Relaxed structures: NiO2

The crystal structure of NiO2 was changed from P-3m1 to anatase, C2/m or fluorite. The composition was held, and the atoms and the lattice relaxed within each structure's symmetry.

NiO2 (P-3m1), started as P-3m1, relaxed in r2SCAN+rVV10 (VASP):
{"group": "P-3m1", "cell": {"a": 2.779, "c": 4.299}, "sites": [["Ni", "1a", 0, 0, 0], ["O", "2d", "1/3", "2/3", 0.7807]]}

NiO2 (P-3m1), started as P-3m1, relaxed in LDA (GPAW):
{"group": "P-3m1", "cell": {"a": 2.766, "c": 4.159}, "sites": [["Ni", "1a", 0, 0, 0], ["O", "2d", "1/3", "2/3", 0.7786]]}

NiO2 (I41/amd), unstable to distortion according to a learned potential, relaxed in r2SCAN+rVV10 (VASP):
{"group": "I4_1/amd", "origin": 2, "cell": {"a": 3.647, "c": 8.792}, "sites": [["Ni", "4a", 0, 0.25, 0.875], ["O", "8e", 0, 0.25, 0.0829]]}

NiO2 (I41/amd), unstable to distortion according to a learned potential, relaxed in rev-vdW-DF2 (VASP):
{"group": "I4_1/amd", "origin": 2, "cell": {"a": 3.671, "c": 9.035}, "sites": [["Ni", "4a", 0, 0.25, 0.875], ["O", "8e", 0, 0.25, 0.0792]]}

NiO2 (I41/amd), unstable to distortion according to a learned potential, relaxed in LDA (GPAW):
{"group": "I4_1/amd", "origin": 2, "cell": {"a": 3.601, "c": 8.886}, "sites": [["Ni", "4a", 0, 0.25, 0.875], ["O", "8e", 0, 0.25, 0.0791]]}

NiO2 (Fm-3m), relaxed in r2SCAN+rVV10 (VASP):
{"group": "Fm-3m", "cell": {"a": 4.65}, "sites": [["Ni", "4a", 0, 0, 0], ["O", "8c", 0.25, 0.25, 0.25]]}

NiO2 (Fm-3m), relaxed in rev-vdW-DF2 (VASP):
{"group": "Fm-3m", "cell": {"a": 4.686}, "sites": [["Ni", "4a", 0, 0, 0], ["O", "8c", 0.25, 0.25, 0.25]]}

NiO2 (Fm-3m), relaxed in LDA (GPAW):
{"group": "Fm-3m", "cell": {"a": 4.6}, "sites": [["Ni", "4a", 0, 0, 0], ["O", "8c", 0.25, 0.25, 0.25]]}
